Relaxed structures: Pnma YCuS2(100) on Fm-3m RbF(100)

2 cells of YCuS2(100) on 3 of RbF(100), with [010] along [011]; the film is strained by +0.5% and −4.9% in the plane and +3.0% along its normal. The learned potential PET-MAD placed the film on the substrate, for up to three pairs of terminations. DFT then relaxed up to 6 Å on each side of the interface, with the rest of the substrate held and the rest of the film rigid, and the same atoms of each slab alone.

The interface (12 Cu, 21 F, 21 Rb, 24 S and 12 Y atoms), relaxed in r2SCAN+rVV10:
90
Lattice="3.9514 0 0 0 11.8542 0 0 0 53.76" pbc="T T F"
Rb 0 0.001 7.227
Rb 0 3.952 7.227
Rb 0 7.904 7.227
F 1.975 1.975 7.28
F 1.975 5.927 7.28
F 1.975 9.878 7.28
F 0.001 0.005 10.001
Rb 1.985 1.984 10.032
F 0.001 3.956 10.001
Rb 1.985 5.936 10.032
F 0.001 7.907 10.001
Rb 1.985 9.887 10.032
Rb 0 0 12.827
F 1.976 1.976 12.827
Rb 0 3.951 12.827
F 1.976 5.927 12.827
Rb 0 7.903 12.827
F 1.976 9.879 12.827
F 0 0 15.621
Rb 1.976 1.976 15.621
F 0 3.951 15.621
Rb 1.976 5.927 15.621
F 0 7.903 15.621
Rb 1.976 9.879 15.621
Rb 0 0 18.415
F 1.976 1.976 18.415
Rb 0 3.951 18.415
F 1.976 5.927 18.415
Rb 0 7.903 18.415
F 1.976 9.879 18.415
Rb 1.963 1.973 21.156
F 3.937 3.807 21.224
Rb 1.961 5.835 21.205
F 3.937 7.863 21.173
Rb 1.962 9.793 21.154
F 3.938 0.027 21.308
F 1.934 5.86 23.826
F 1.963 9.773 23.834
Rb 3.924 7.775 24.008
Rb 3.946 11.503 24.071
Rb 3.899 4.224 24.734
F 1.911 2.758 26.016
S 3.871 0.122 27.133
S 3.873 6.441 27.085
Y 1.897 1.721 27.859
Y 1.897 7.703 28.263
Cu 3.872 5.493 29.176
S 3.872 3.218 29.289
S 3.872 9.194 29.439
Cu 3.872 11.509 29.354
S 1.896 0.377 30.394
Cu 1.896 3.905 30.446
S 1.896 6.213 30.423
Cu 1.896 9.955 30.538
Y 3.871 1.768 31.71
Y 3.871 7.688 31.747
S 1.896 3.257 32.663
S 1.896 9.184 32.663
S 3.873 0.294 33.974
S 3.873 6.221 33.974
Y 1.898 4.718 34.92
Y 1.898 10.645 34.92
Cu 3.872 1.085 36.109
Cu 3.872 7.012 36.109
S 3.874 3.361 36.29
S 3.874 9.288 36.29
S 1.894 0.321 37.248
S 1.894 6.248 37.248
Cu 1.898 2.601 37.427
Cu 1.898 8.528 37.427
Y 3.872 4.89 38.619
Y 3.872 10.818 38.619
S 1.897 3.384 39.566
S 1.897 9.311 39.566
S 3.871 0.42 40.874
S 3.871 6.347 40.874
Y 1.895 1.911 41.815
Y 1.895 7.838 41.815
Cu 3.871 5.621 43.034
Cu 3.871 11.548 43.034
S 3.871 3.336 43.14
S 3.871 9.263 43.14
S 1.896 0.42 44.156
S 1.896 6.347 44.156
Cu 1.904 4.067 44.369
Cu 1.904 9.994 44.369
Y 3.871 1.967 45.416
Y 3.871 7.894 45.416
S 1.896 3.274 46.494
S 1.896 9.201 46.494

The strained slab of Pnma YCuS2(100) alone (12 Cu, 24 S and 12 Y atoms), relaxed in r2SCAN+rVV10:
48
Lattice="3.9514 0 0 0 11.8542 0 0 0 33.6" pbc="T T F"
S 3.864 0.364 7.095
S 3.861 6.292 7.094
Y 1.888 1.683 8.154
Y 1.885 7.61 8.154
Cu 3.86 5.524 9.236
Cu 3.867 11.451 9.237
S 3.863 3.243 9.394
S 3.86 9.17 9.395
S 1.888 0.319 10.44
S 1.886 6.245 10.44
Cu 1.885 3.953 10.523
Cu 1.882 9.88 10.523
Y 3.862 1.763 11.755
Y 3.862 7.69 11.755
S 1.886 3.25 12.691
S 1.886 9.177 12.691
S 3.863 0.286 14.001
S 3.863 6.214 14.001
Y 1.888 4.71 14.947
Y 1.888 10.637 14.947
Cu 3.862 1.077 16.137
Cu 3.862 7.005 16.137
S 3.864 3.353 16.317
S 3.864 9.281 16.317
S 1.885 0.313 17.276
S 1.885 6.241 17.276
Cu 1.889 2.593 17.455
Cu 1.889 8.52 17.455
Y 3.862 4.883 18.647
Y 3.862 10.81 18.647
S 1.887 3.377 19.593
S 1.887 9.304 19.593
S 3.861 0.412 20.902
S 3.861 6.339 20.902
Y 1.885 1.903 21.843
Y 1.885 7.831 21.843
Cu 3.861 5.613 23.061
Cu 3.861 11.54 23.061
S 3.862 3.329 23.168
S 3.862 9.256 23.168
S 1.887 0.412 24.184
S 1.887 6.339 24.184
Cu 1.894 4.06 24.397
Cu 1.894 9.987 24.397
Y 3.861 1.96 25.443
Y 3.861 7.887 25.443
S 1.887 3.266 26.522
S 1.887 9.194 26.522
